Relaxed crystal structures

MnN (P63/mmc), relaxed in r2SCAN:
{"group": "P6_3/mmc", "cell": {"a": 2.938, "c": 9.897}, "sites": [["Mn", "4f", "1/3", "2/3", 0.122], ["N", "2a", 0, 0, 0], ["N", "2d", "1/3", "2/3", 0.75]]}

MnN (P63/mmc), relaxed in r2SCAN:
{"group": "P6_3/mmc", "cell": {"a": 2.924, "c": 10.033}, "sites": [["N", "4f", "1/3", "2/3", 0.1129], ["Mn", "2a", 0, 0, 0], ["Mn", "2d", "1/3", "2/3", 0.75]]}

MnN (P-4m2), relaxed in r2SCAN:
{"group": "P-4m2", "cell": {"a": 3.862, "c": 3.834}, "sites": [["Mn", "1a", 0, 0, 0], ["Mn", "2g", 0, 0.5, 0.4673], ["N", "1c", 0.5, 0.5, 0.5], ["N", "2g", 0, 0.5, 0.9848]]}

MnN (Fm-3m), no spin, relaxed in r2SCAN:
{"group": "Fm-3m", "cell": {"a": 3.985}, "sites": [["Mn", "4a", 0, 0, 0], ["N", "4b", 0.5, 0.5, 0.5]]}

MnN (P4/mmm), relaxed in r2SCAN:
{"group": "P4/mmm", "cell": {"a": 12.604, "c": 4.133}, "sites": [["N", "4l", 0.1763, 0, 0], ["Mn", "4m", 0.1668, 0, 0.5], ["Mn", "4l", 0.3348, 0, 0], ["N", "4m", 0.3379, 0, 0.5], ["N", "2f", 0, 0.5, 0], ["Mn", "2e", 0, 0.5, 0.5], ["Mn", "4j", 0.1595, 0.1595, 0], ["N", "4k", 0.1618, 0.1618, 0.5], ["Mn", "4j", 0.3317, 0.3317, 0], ["N", "4k", 0.3318, 0.3318, 0.5], ["Mn", "1c", 0.5, 0.5, 0], ["N", "1d", 0.5, 0.5, 0.5], ["N", "8p", 0.3327, 0.166, 0], ["Mn", "8q", 0.3331, 0.1664, 0.5], ["Mn", "4n", 0.1673, 0.5, 0], ["N", "4o", 0.1668, 0.5, 0.5], ["N", "4n", 0.3331, 0.5, 0], ["Mn", "4o", 0.3333, 0.5, 0.5]]}

MnN (P4), relaxed in r2SCAN:
{"group": "P4", "cell": {"a": 9.315, "c": 8.391}, "sites": [["Mn", "1b", 0.5, 0.5, 0], ["N", "2c", 0, 0.5, 0], ["N", "4d", 0.2114, 0.895, 0.0052], ["Mn", "4d", 0.2932, 0.0978, 0.002], ["Mn", "4d", 0.4017, 0.8004, 0.0012], ["N", "4d", 0.4, 0.2987, 0.0008], ["N", "1b", 0.5, 0.5, 0.2506], ["Mn", "2c", 0, 0.5, 0.25], ["Mn", "4d", 0.2013, 0.8997, 0.2459], ["N", "4d", 0.2929, 0.0985, 0.2482], ["N", "4d", 0.404, 0.7965, 0.2499], ["Mn", "4d", 0.3975, 0.3013, 0.2504], ["Mn", "1a", 0, 0, 0.4983], ["Mn", "1b", 0.5, 0.5, 0.5022], ["N", "2c", 0, 0.5, 0.5021], ["N", "4d", 0.1971, 0.9017, 0.495], ["Mn", "4d", 0.2978, 0.0993, 0.5003], ["Mn", "4d", 0.4001, 0.8009, 0.5012], ["N", "4d", 0.3989, 0.2994, 0.5013], ["N", "1a", 0, 0, 0.7395], ["N", "1b", 0.5, 0.5, 0.7515], ["Mn", "2c", 0, 0.5, 0.7521], ["Mn", "4d", 0.194, 0.9033, 0.7581], ["N", "4d", 0.2972, 0.0992, 0.7538], ["N", "4d", 0.3995, 0.8005, 0.7526], ["Mn", "4d", 0.3987, 0.2993, 0.7517]]}

MnN (P4/mmm), relaxed in r2SCAN:
{"group": "P4/mmm", "cell": {"a": 11.88, "c": 4.128}, "sites": [["Mn", "4l", 0.2397, 0, 0], ["N", "4m", 0.2425, 0, 0.5], ["Mn", "2f", 0, 0.5, 0], ["N", "2e", 0, 0.5, 0.5], ["Mn", "4j", 0.2508, 0.2508, 0], ["N", "4k", 0.253, 0.253, 0.5], ["Mn", "4n", 0.2495, 0.5, 0], ["N", "4o", 0.2516, 0.5, 0.5], ["Mn", "1c", 0.5, 0.5, 0], ["N", "1d", 0.5, 0.5, 0.5], ["N", "4j", 0.1319, 0.1319, 0], ["Mn", "4k", 0.1256, 0.1256, 0.5], ["N", "8p", 0.374, 0.1253, 0], ["Mn", "8q", 0.3747, 0.125, 0.5], ["N", "4j", 0.374, 0.374, 0], ["Mn", "4k", 0.3752, 0.3752, 0.5]]}

MnN (C2), relaxed in r2SCAN:
{"group": "C2", "cell": {"a": 9.272, "b": 12.549, "c": 9.352, "beta": 89.3}, "sites": [["Mn", "2a", 0, 0.332, 0], ["N", "2a", 0, 0.5031, 0], ["Mn", "2a", 0, 0.664, 0], ["N", "2a", 0, 0.8207, 0], ["N", "2b", 0, -0.0013, 0.5], ["Mn", "2b", 0, 0.1652, 0.5], ["N", "2b", 0, 0.3322, 0.5], ["Mn", "2b", 0, 0.498, 0.5], ["N", "2b", 0, 0.6663, 0.5], ["Mn", "2b", 0, 0.834, 0.5], ["N", "4c", 0.2098, 0.0008, 0.8962], ["N", "4c", 0.1067, 0.0012, 0.2127], ["Mn", "4c", 0.2946, -0.0004, 0.0976], ["Mn", "4c", 0.9019, -0.0005, 0.2922], ["Mn", "4c", 0.4007, -0.0008, 0.801], ["Mn", "4c", 0.2009, -0.0013, 0.4024], ["N", "4c", 0.4003, -0.0013, 0.2989], ["N", "4c", 0.7005, -0.0023, 0.399], ["Mn", "4c", 0.2047, 0.1644, 0.8989], ["Mn", "4c", 0.0998, 0.161, 0.1988], ["N", "4c", 0.2956, 0.1655, 0.0971], ["N", "4c", 0.9005, 0.1648, 0.2909], ["N", "4c", 0.4035, 0.1652, 0.797], ["N", "4c", 0.2037, 0.166, 0.4051], ["Mn", "4c", 0.398, 0.1659, 0.3014], ["Mn", "4c", 0.6984, 0.1662, 0.3969], ["N", "4c", 0.1994, 0.3302, 0.9023], ["N", "4c", 0.0983, 0.3298, 0.1966], ["Mn", "4c", 0.3023, 0.3345, 0.0976], ["Mn", "4c", 0.8998, 0.3319, 0.2976], ["Mn", "4c", 0.4036, 0.3368, 0.8064], ["Mn", "4c", 0.1997, 0.3319, 0.399], ["N", "4c", 0.3991, 0.3337, 0.2967], ["N", "4c", 0.6995, 0.3335, 0.3994]]}

MnN (Cm), relaxed in r2SCAN:
{"group": "Cm", "cell": {"a": 9.271, "b": 12.572, "c": 9.341, "beta": 89.39}, "sites": [["Mn", "2a", 0.5, 0, 0.5], ["Mn", "2a", 0.3043, 0, 0.0931], ["Mn", "2a", 0.8981, 0, 0.2963], ["Mn", "2a", 0.7105, 0, 0.8967], ["Mn", "2a", 0.1016, 0, 0.7034], ["Mn", "2a", 0.403, 0, 0.7992], ["Mn", "2a", 0.2022, 0, 0.3969], ["Mn", "2a", 0.6027, 0, 0.1963], ["Mn", "2a", 0.8005, 0, 0.5946], ["N", "2a", 0.5051, 0, -0.0069], ["N", "2a", 0.0024, 0, 0.4907], ["N", "2a", 0.2133, 0, 0.8971], ["N", "2a", 0.7947, 0, 0.1033], ["N", "2a", 0.896, 0, 0.7845], ["N", "2a", 0.3985, 0, 0.2936], ["N", "2a", 0.6998, 0, 0.4011], ["N", "2a", 0.6031, 0, 0.6995], ["N", "2a", 0.3056, 0, 0.6018], ["N", "4b", 0.0034, 0.1785, -0.0004], ["N", "4b", 0.5018, 0.1673, 0.4975], ["N", "4b", 0.2986, 0.1626, 0.0972], ["N", "4b", 0.9044, 0.1636, 0.2929], ["N", "4b", 0.7044, 0.166, 0.8987], ["N", "4b", 0.1034, 0.1659, 0.6999], ["N", "4b", 0.4032, 0.1655, 0.7998], ["N", "4b", 0.2002, 0.1642, 0.3929], ["N", "4b", 0.6026, 0.161, 0.1959], ["N", "4b", 0.8025, 0.1679, 0.5965], ["Mn", "4b", 0.5031, 0.1641, -0.0034], ["Mn", "4b", 0.0026, 0.166, 0.4962], ["Mn", "4b", 0.1993, 0.1635, 0.9008], ["Mn", "4b", 0.0993, 0.1661, 0.1909], ["Mn", "4b", 0.8058, 0.1627, 0.0954], ["Mn", "4b", 0.9057, 0.162, 0.8031], ["Mn", "4b", 0.4015, 0.1659, 0.2954], ["Mn", "4b", 0.7016, 0.1666, 0.396], ["Mn", "4b", 0.6033, 0.1675, 0.6986], ["Mn", "4b", 0.3032, 0.1671, 0.5988]]}
